Relaxed structures: monolayer TiS3 on Mg(10-10)

The learned potential PET-MAD placed the sheet on the contact. DFT then relaxed the sheet and the contact's outer planes.

The sheet on a slab of the contact (Mg40S30Ti10), relaxed in r2SCAN+rVV10:
80
Lattice="3.4011 5.006 0 -10.2032 10.012 0 0 0 30.4747" pbc="T T F"
Mg 1.02 4.005 6.903
Mg -5.102 5.006 6.903
Mg -0.34 7.008 6.903
Mg -6.462 8.01 6.903
Mg -7.822 11.013 6.903
Mg -0.68 1.502 7.543
Mg -2.041 4.505 7.543
Mg -3.401 7.509 7.543
Mg -4.761 10.513 7.543
Mg -6.122 13.516 7.543
Mg 1.7 2.503 9.56
Mg 0.34 5.507 9.56
Mg -5.782 6.508 9.56
Mg -1.02 8.51 9.56
Mg -7.142 9.511 9.56
Mg 0 0 10.255
Mg -1.36 3.004 10.255
Mg -2.721 6.007 10.255
Mg -4.081 9.011 10.255
Mg -5.442 12.014 10.255
Mg 1.02 4.005 12.204
Mg -5.102 5.006 12.204
Mg -0.34 7.008 12.204
Mg -6.462 8.01 12.204
Mg -7.822 11.013 12.204
Mg -0.68 1.502 12.95
Mg -2.041 4.505 12.95
Mg -3.401 7.509 12.95
Mg -4.761 10.513 12.95
Mg -6.122 13.516 12.95
S 0.22 7.904 14.581
Mg -6.024 6.772 14.836
Mg -7.175 9.6 14.876
Mg -8.414 12.517 14.91
Mg 0.43 5.468 15.058
S -3.435 6.736 15.406
Mg -10.123 10.044 15.54
Mg -4.53 4.513 15.738
Mg -4.19 9.199 15.701
Mg -1.061 3.08 15.788
Mg -5.563 12.101 15.884
S -0.724 4.975 17.458
Mg -2.391 6.787 17.733
S -7.489 12.548 17.651
S -7.497 9.724 17.796
S 2.676 5.095 17.914
S -0.738 2.235 18.014
S -7.462 7.634 17.967
S -0.832 8.792 18.015
S -4.112 8.735 18.108
Ti 1.026 3.705 19.236
Ti -5.908 13.766 19.333
Ti -2.209 3.613 19.446
Ti -6.036 8.846 19.585
Ti -2.482 9.069 19.864
S -2.468 6.202 20.191
S 0.9 6.233 20.227
S -5.824 6.324 20.285
S -9.196 11.215 20.264
S -5.842 11.218 20.284
S -0.616 3.729 21.128
S -7.573 13.739 21.085
S -7.682 8.699 21.243
S -0.615 8.697 21.233
S -4.242 8.722 21.344
Ti -0.737 1.215 22.005
Ti -4.124 6.182 22.112
Ti -0.721 6.215 22.054
Ti -7.569 11.213 22.074
Ti -4.183 11.199 22.136
S 0.929 2.235 23.548
S 0.979 5.196 23.532
S -2.397 5.174 23.556
S -5.86 7.202 23.614
S -2.434 7.206 23.595
S 0.974 7.226 23.55
S -9.277 10.215 23.559
S -5.873 10.209 23.632
S -2.419 10.18 23.619
S -5.888 12.242 23.598

The sheet on a slab of the contact (Mg50S30Ti10), relaxed in r2SCAN+rVV10:
90
Lattice="3.4011 5.006 0 -10.2032 10.012 0 0 0 33.442" pbc="T T F"
Mg 1.7 2.503 7.216
Mg 0.34 5.507 7.216
Mg -5.782 6.508 7.216
Mg -1.02 8.51 7.216
Mg -7.142 9.511 7.216
Mg 0 0 7.857
Mg -1.36 3.004 7.857
Mg -2.721 6.007 7.857
Mg -4.081 9.011 7.857
Mg -5.442 12.014 7.857
Mg 1.02 4.005 9.874
Mg -5.102 5.006 9.874
Mg -0.34 7.008 9.874
Mg -6.462 8.01 9.874
Mg -7.822 11.013 9.874
Mg -0.68 1.502 10.584
Mg -2.041 4.505 10.584
Mg -3.401 7.509 10.584
Mg -4.761 10.513 10.584
Mg -6.122 13.516 10.584
Mg 1.7 2.503 12.54
Mg 0.34 5.507 12.54
Mg -5.782 6.508 12.54
Mg -1.02 8.51 12.54
Mg -7.142 9.511 12.54
Mg 0 0 13.296
Mg -1.36 3.004 13.296
Mg -2.721 6.007 13.296
Mg -4.081 9.011 13.296
Mg -5.442 12.014 13.296
Mg 1.02 4.005 15.196
Mg -5.102 5.006 15.196
Mg -0.34 7.008 15.196
Mg -6.462 8.01 15.196
Mg -7.822 11.013 15.196
Mg -0.68 1.502 16.014
Mg -2.041 4.505 16.014
Mg -3.401 7.509 16.014
Mg -4.761 10.513 16.014
Mg -6.122 13.516 16.014
S -5.377 8.49 17.453
Mg 1.727 2.598 17.83
Mg -0.97 8.386 17.806
Mg 0.296 5.418 17.921
Mg -7.367 9.807 17.983
Mg -5.766 6.227 18.389
Mg -0.066 0.125 18.541
Mg -1.358 2.867 18.544
Mg -2.586 5.753 18.831
Mg -3.594 8.662 19.169
Mg -5.538 12.363 19.165
S -0.837 4.447 20.339
S -4.172 10.665 20.317
S -4.267 6.765 20.417
S -0.832 6.93 20.448
S -7.64 9.099 20.367
S -0.855 1.448 20.528
S 2.485 3.908 20.531
S -0.924 9.086 20.482
S -7.678 11.755 20.455
Ti -2.487 5.508 21.936
Ti -9.392 10.3 21.907
Ti 0.861 5.372 21.963
Ti -6.156 10.377 22.034
Ti -2.349 10.437 22.078
S -5.938 7.922 22.82
S -5.93 12.843 22.841
S 0.814 2.894 22.872
S -2.513 2.963 22.865
S -2.564 7.992 22.857
S 2.551 5.361 23.712
S -0.827 5.481 23.708
S -7.743 10.387 23.74
S -4.257 10.414 23.676
S -4.141 5.477 23.771
Ti -0.846 2.933 24.645
Ti -7.652 7.881 24.626
Ti -0.813 7.972 24.632
Ti -7.673 12.905 24.627
Ti -4.24 7.966 24.651
S 0.844 1.896 26.145
S 0.865 3.935 26.138
S -5.934 6.907 26.125
S 0.858 6.918 26.128
S -2.521 6.955 26.129
S -5.973 8.946 26.121
S -2.54 8.992 26.131
S -5.954 11.871 26.121
S -5.951 13.908 26.11
S -2.537 3.951 26.16
